Relaxed crystal structures

AgAsTeO6 (P-31c), relaxed in r2SCAN:
{"group": "P-31c", "cell": {"a": 5.02, "c": 10.599}, "sites": [["Ag", "2b", 0, 0, 0], ["As", "2c", "1/3", "2/3", 0.25], ["Te", "2d", "2/3", "1/3", 0.25], ["O", "12i", 0.0123, 0.3849, 0.1502]]}

As2O5 (Pnna), relaxed in r2SCAN:
{"group": "Pnna", "cell": {"a": 12.421, "b": 10.156, "c": 6.181}, "sites": [["As", "4a", 0, 0, 0], ["As", "4d", 0.3758, 0.25, 0.25], ["As", "4c", 0.25, 0, 0.0755], ["As", "4d", 0.9441, 0.25, 0.25], ["O", "8e", 0.2398, 0.8669, 0.2355], ["O", "8e", 0.1424, 0.0076, 0.9055], ["O", "8e", 0.9743, 0.1244, 0.7921], ["O", "8e", 0.8606, 0.2859, 0.0438], ["O", "8e", 0.0299, 0.1234, 0.205]]}

As4TeO13 (Imma), relaxed in r2SCAN:
{"group": "Imma", "cell": {"a": 18.469, "b": 6.706, "c": 9.986}, "sites": [["Te", "4c", 0.25, 0.25, 0.25], ["As", "8f", 0.1608, 0, 0], ["As", "8i", 0.0812, 0.25, 0.2123], ["O", "4e", 0, 0.25, 0.3028], ["O", "8i", 0.1547, 0.25, 0.9422], ["O", "8i", 0.149, 0.25, 0.3273], ["O", "16j", 0.2288, 0.0427, 0.1276], ["O", "16j", 0.0822, 0.0385, 0.1237]]}

AgAs15O40 (C2), relaxed in r2SCAN:
{"group": "C2", "cell": {"a": 12.226, "b": 12.287, "c": 9.318, "beta": 89.59}, "sites": [["Ag", "2a", 0, 0.1011, 0], ["As", "2b", 0, 0.097, 0.5], ["As", "4c", 0.0011, 0.9008, 0.2524], ["As", "4c", 0.0973, 0.4996, 0.1241], ["As", "4c", 0.0971, 0.502, 0.6234], ["As", "2a", 0, 0.7143, 0], ["As", "2b", 0, 0.7165, 0.5], ["As", "4c", -0.001, 0.2862, 0.2546], ["As", "4c", 0.7181, 0.5, 0.1273], ["As", "4c", 0.7154, 0.5011, 0.6279], ["O", "2a", 0, 0.4448, 0], ["O", "2b", 0, 0.4475, 0.5], ["O", "4c", 0.001, 0.5561, 0.2504], ["O", "4c", 0.4357, 0.494, 0.1326], ["O", "4c", 0.4441, 0.4999, 0.6248], ["O", "4c", 0.1433, 0.1142, 0.0949], ["O", "4c", 0.1343, 0.1096, 0.5869], ["O", "4c", 0.8651, 0.8894, 0.3386], ["O", "4c", 0.8659, 0.8918, 0.8384], ["O", "4c", 0.1091, 0.3663, 0.213], ["O", "4c", 0.1101, 0.3676, 0.7046], ["O", "4c", 0.8903, 0.6368, 0.461], ["O", "4c", 0.8899, 0.6332, 0.9639], ["O", "4c", 0.9355, 0.2181, 0.1227], ["O", "4c", 0.9455, 0.2094, 0.6152], ["O", "4c", 0.0559, 0.7915, 0.3674], ["O", "4c", 0.0511, 0.7868, 0.8623], ["O", "4c", 0.2111, 0.5535, 0.237], ["O", "4c", 0.2084, 0.5532, 0.7379], ["O", "4c", 0.7912, 0.4492, 0.4939], ["O", "4c", 0.7919, 0.4447, 0.9929]]}

As16O41 (C2), relaxed in r2SCAN:
{"group": "C2", "cell": {"a": 12.407, "b": 12.131, "c": 9.314, "beta": 89.25}, "sites": [["As", "2a", 0, 0.101, 0], ["As", "2b", 0, 0.096, 0.5], ["As", "4c", 0.0001, 0.9019, 0.2478], ["As", "4c", 0.115, 0.504, 0.1409], ["As", "4c", 0.0951, 0.4992, 0.6295], ["As", "2a", 0, 0.7127, 0], ["As", "2b", 0, 0.715, 0.5], ["As", "4c", 0.008, 0.2849, 0.254], ["As", "4c", 0.7121, 0.5025, 0.1192], ["As", "4c", 0.7126, 0.4997, 0.6145], ["O", "4c", 0.0565, 0.4329, 0.991], ["O", "2b", 0, 0.4479, 0.5], ["O", "4c", 0.0011, 0.5534, 0.2428], ["O", "4c", 0.4465, 0.5027, 0.1269], ["O", "4c", 0.4453, 0.4974, 0.6246], ["O", "4c", 0.1318, 0.1143, 0.0879], ["O", "4c", 0.1313, 0.1095, 0.5845], ["O", "4c", 0.8648, 0.8897, 0.3369], ["O", "4c", 0.8663, 0.891, 0.838], ["O", "4c", 0.1189, 0.3677, 0.2341], ["O", "4c", 0.1038, 0.3622, 0.7064], ["O", "4c", 0.8913, 0.6355, 0.4544], ["O", "4c", 0.8878, 0.639, 0.9551], ["O", "4c", 0.9516, 0.214, 0.1185], ["O", "4c", 0.944, 0.2067, 0.6137], ["O", "4c", 0.0532, 0.7884, 0.3638], ["O", "4c", 0.0536, 0.7904, 0.8663], ["O", "4c", 0.2083, 0.5639, 0.2641], ["O", "4c", 0.2035, 0.5511, 0.7562], ["O", "4c", 0.7875, 0.4475, 0.4794], ["O", "4c", 0.7641, 0.4576, 0.9621]]}

As8O21 (C2), no spin, relaxed in r2SCAN:
{"group": "C2", "cell": {"a": 12.59, "b": 12.083, "c": 4.679, "beta": 88.74}, "sites": [["As", "2a", 0, 0.099, 0], ["As", "2b", 0, 0.901, 0.5], ["As", "4c", 0.1126, 0.5034, 0.2927], ["As", "2a", 0, 0.7121, 0], ["As", "2b", 0, 0.2858, 0.5], ["As", "4c", 0.709, 0.5014, 0.2187], ["O", "4c", 0.0559, 0.4395, 0.9817], ["O", "2b", 0, 0.5519, 0.5], ["O", "4c", 0.4476, 0.4999, 0.2526], ["O", "4c", 0.1295, 0.113, 0.1697], ["O", "4c", 0.8656, 0.8907, 0.6757], ["O", "4c", 0.1127, 0.3639, 0.4537], ["O", "4c", 0.8893, 0.6412, 0.8929], ["O", "4c", 0.9498, 0.2106, 0.2326], ["O", "4c", 0.053, 0.7891, 0.7304], ["O", "4c", 0.2031, 0.5588, 0.5533], ["O", "4c", 0.7647, 0.4583, 0.909]]}

As16O41 (P1), relaxed in r2SCAN:
{"group": "P1", "cell": {"a": 17.286, "b": 8.673, "c": 4.658, "alpha": 89.74, "beta": 90.63, "gamma": 91.25}, "sites": [["As", "1a", 0.1955, 0.616, 0.293], ["As", "1a", 0.3099, 0.3866, 0.7005], ["As", "1a", 0.3596, 0.7022, -0.0165], ["As", "1a", 0.1374, 0.2981, 0.501], ["As", "1a", 0.7034, 0.5897, 0.2445], ["As", "1a", 0.8005, 0.3999, 0.751], ["As", "1a", 0.859, 0.716, -0.0063], ["As", "1a", 0.6463, 0.2717, 0.4917], ["As", "1a", 0.0453, 0.1083, 0.0057], ["As", "1a", 0.951, 0.9062, 0.5032], ["As", "1a", 0.8911, 0.2191, 0.2608], ["As", "1a", 0.1065, 0.7974, 0.7758], ["As", "1a", 0.5552, 0.0825, -0.0097], ["As", "1a", 0.4539, 0.8893, 0.4883], ["As", "1a", 0.3992, 0.1997, 0.2], ["As", "1a", 0.6104, 0.7721, 0.7468], ["O", "1a", 0.1917, 0.4702, 1.0133], ["O", "1a", 0.2602, 0.3859, 0.0392], ["O", "1a", 0.2742, 0.5537, 0.5192], ["O", "1a", 0.1223, 0.4929, 0.4771], ["O", "1a", 0.2322, 0.2546, 0.5642], ["O", "1a", 0.3837, 0.5225, 0.8653], ["O", "1a", 0.2663, 0.7367, 0.0868], ["O", "1a", 0.179, 0.775, 0.5353], ["O", "1a", 0.3784, 0.3489, 0.4188], ["O", "1a", 0.3537, 0.2146, 0.8805], ["O", "1a", 0.1125, 0.6897, 0.0755], ["O", "1a", 0.7205, 0.449, -0.0285], ["O", "1a", 0.7833, 0.5423, 0.4755], ["O", "1a", 0.6309, 0.4606, 0.4107], ["O", "1a", 0.7414, 0.2481, 0.5766], ["O", "1a", 0.8728, 0.5252, 0.93], ["O", "1a", 0.7646, 0.7433, 0.0798], ["O", "1a", 0.6776, 0.7472, 0.4946], ["O", "1a", 0.8856, 0.3364, 0.5471], ["O", "1a", 0.8225, 0.2418, 1.0079], ["O", "1a", 0.6184, 0.6522, 0.0299], ["O", "1a", 0.0315, 0.9711, 0.2936], ["O", "1a", 0.965, 0.041, 0.7921], ["O", "1a", 0.984, 0.2564, 0.1623], ["O", "1a", 0.1195, 0.9883, 0.8414], ["O", "1a", 0.014, 0.7575, 0.6667], ["O", "1a", 0.8779, 0.0275, 0.3329], ["O", "1a", 0.1286, 0.1892, 0.2025], ["O", "1a", 0.0662, 0.2579, 0.733], ["O", "1a", 0.866, 0.8272, 0.6976], ["O", "1a", 0.9296, 0.7511, 0.2365], ["O", "1a", 0.5305, 0.9294, 0.2364], ["O", "1a", 0.4791, 0.0422, 0.7333], ["O", "1a", 0.4965, 0.2275, 0.1697], ["O", "1a", 0.6274, 0.9629, 0.8197], ["O", "1a", 0.5149, 0.743, 0.6631], ["O", "1a", 0.3807, 0.0157, 0.3107], ["O", "1a", 0.6379, 0.1409, 0.2267], ["O", "1a", 0.5839, 0.2501, 0.7631], ["O", "1a", 0.3708, 0.8384, 0.7254], ["O", "1a", 0.4225, 0.7235, 0.262]]}

As7TeO20 (C2), relaxed in r2SCAN:
{"group": "C2", "cell": {"a": 12.313, "b": 12.555, "c": 9.485, "beta": 88.77}, "sites": [["Te", "2a", 0, 0.1011, 0], ["Te", "2b", 0, 0.1012, 0.5], ["As", "4c", 0.0032, 0.8979, 0.2509], ["As", "4c", 0.097, 0.5015, 0.1204], ["As", "4c", 0.0953, 0.5091, 0.621], ["As", "2a", 0, 0.7129, 0], ["As", "2b", 0, 0.7207, 0.5], ["As", "4c", -0.0039, 0.296, 0.2567], ["As", "4c", 0.7245, 0.4993, 0.134], ["As", "4c", 0.7162, 0.4986, 0.6365], ["O", "2a", 0, 0.4487, 0], ["O", "2b", 0, 0.4576, 0.5], ["O", "4c", 0.004, 0.558, 0.2496], ["O", "4c", 0.446, 0.4904, 0.1378], ["O", "4c", 0.4409, 0.5005, 0.628], ["O", "4c", 0.1544, 0.1072, 0.0881], ["O", "4c", 0.1392, 0.1095, 0.5915], ["O", "4c", 0.869, 0.8908, 0.3472], ["O", "4c", 0.8599, 0.8924, 0.8313], ["O", "4c", 0.1071, 0.371, 0.211], ["O", "4c", 0.109, 0.3761, 0.6927], ["O", "4c", 0.8922, 0.643, 0.4584], ["O", "4c", 0.8904, 0.6332, 0.9662], ["O", "4c", 0.9346, 0.2233, 0.1391], ["O", "4c", 0.944, 0.2177, 0.6168], ["O", "4c", 0.0562, 0.7943, 0.3686], ["O", "4c", 0.0465, 0.7855, 0.8618], ["O", "4c", 0.2166, 0.5493, 0.2259], ["O", "4c", 0.2058, 0.5534, 0.7311], ["O", "4c", 0.7946, 0.4573, 0.5024], ["O", "4c", 0.798, 0.4437, 1.0006]]}
